Relaxed surfaces of LuVO4 (I41/amd)

Miller indices refer to the conventional cell with roughly a = 7.0 Å, c = 6.2 Å. A slab's termination, or an adsorbate's site, needn't be the most stable one. Unless it was free, the lattice is the bulk crystal's, which may come from another functional.

A (100) slab with H added as an adsorbate (1 H, 6 Lu, 24 O and 6 V atoms, net moment 1 μB), relaxed in r2SCAN with the first 12 atoms held:
37
Lattice="6.2151 0 0 0 7.0156 0 0 0 24.8783" pbc="T T F"
O 0.406 1.755 6.431
O 5.802 5.262 6.432
O 4.309 0.452 7.561
V 5.455 1.754 7.61
O 4.308 3.056 7.562
O 1.899 3.961 7.564
V 0.752 5.263 7.611
O 1.898 6.564 7.563
Lu 2.293 1.755 7.757
Lu 3.914 5.262 7.758
O 0.28 1.754 8.998
O 5.925 5.263 9
O 2.765 1.748 9.895
O 3.425 5.281 9.874
O 4.954 0.448 11.209
Lu 0.746 1.766 11.221
V 3.884 1.772 11.188
O 4.969 3.08 11.165
O 1.245 3.959 11.174
V 2.313 5.272 11.172
Lu 5.447 5.272 11.168
O 1.231 6.581 11.204
O 2.821 1.832 12.52
O 3.415 5.255 12.48
O 0.328 1.708 13.395
O 5.858 5.183 13.381
Lu 2.265 1.713 14.633
Lu 3.837 5.326 14.583
O 4.162 0.44 14.778
O 1.904 3.951 14.78
V 0.691 5.192 14.756
O 1.778 6.523 14.769
V 5.539 1.593 14.859
O 4.261 3.026 15.293
O 0.521 1.7 16.025
O 5.731 5.211 15.951
H 4.549 3.282 16.182

A (100) slab with H added as an adsorbate (1 H, 6 Lu, 24 O and 6 V atoms, net moment 1 μB), relaxed in r2SCAN with the first 12 atoms held:
37
Lattice="6.2151 0 0 0 7.0156 0 0 0 24.8783" pbc="T T F"
O 0.406 1.755 6.431
O 5.802 5.262 6.432
O 4.309 0.452 7.561
V 5.455 1.754 7.61
O 4.308 3.056 7.562
O 1.899 3.961 7.564
V 0.752 5.263 7.611
O 1.898 6.564 7.563
Lu 2.293 1.755 7.757
Lu 3.914 5.262 7.758
O 0.28 1.754 8.998
O 5.925 5.263 9
O 2.776 1.755 9.877
O 3.436 5.261 9.888
O 4.964 0.44 11.194
Lu 0.755 1.754 11.202
V 3.888 1.757 11.174
O 4.97 3.068 11.192
O 1.243 3.951 11.189
V 2.325 5.26 11.188
Lu 5.458 5.263 11.187
O 1.248 6.575 11.194
O 2.795 1.77 12.483
O 3.413 5.253 12.505
O 0.337 1.733 13.401
O 5.894 5.265 13.394
Lu 2.34 1.732 14.607
Lu 3.891 5.317 14.624
V 5.425 1.835 14.728
O 4.25 0.494 14.785
V 0.712 5.258 14.784
O 1.894 6.528 14.846
O 4.222 3.099 14.894
O 1.761 3.904 14.854
O 5.761 5.348 15.978
O 0.509 1.631 16.089
H 0.404 0.775 16.527

A (100) slab (6 Lu, 24 O and 6 V atoms), relaxed in r2SCAN with the first 12 atoms held:
36
Lattice="6.2151 0 0 0 7.0156 0 0 0 24.8783" pbc="T T F"
O 0.406 1.755 6.431
O 5.802 5.262 6.432
O 4.309 0.452 7.561
V 5.455 1.754 7.61
O 4.308 3.056 7.562
O 1.899 3.961 7.564
V 0.752 5.263 7.611
O 1.898 6.564 7.563
Lu 2.293 1.755 7.757
Lu 3.914 5.262 7.758
O 0.28 1.754 8.998
O 5.925 5.263 9
O 2.775 1.752 9.885
O 3.431 5.265 9.883
O 4.957 0.44 11.196
Lu 0.746 1.754 11.189
V 3.877 1.754 11.191
O 4.957 3.068 11.191
O 1.249 3.948 11.186
V 2.329 5.262 11.189
Lu 5.46 5.262 11.191
O 1.248 6.575 11.193
O 2.775 1.758 12.497
O 3.428 5.258 12.497
O 0.279 1.755 13.383
O 5.923 5.256 13.379
Lu 2.292 1.751 14.626
Lu 3.913 5.258 14.622
O 4.31 0.449 14.812
V 5.454 1.752 14.772
O 4.306 3.052 14.827
O 1.894 3.957 14.814
V 0.751 5.259 14.766
O 1.9 6.559 14.814
O 5.802 5.259 15.947
O 0.406 1.746 15.951
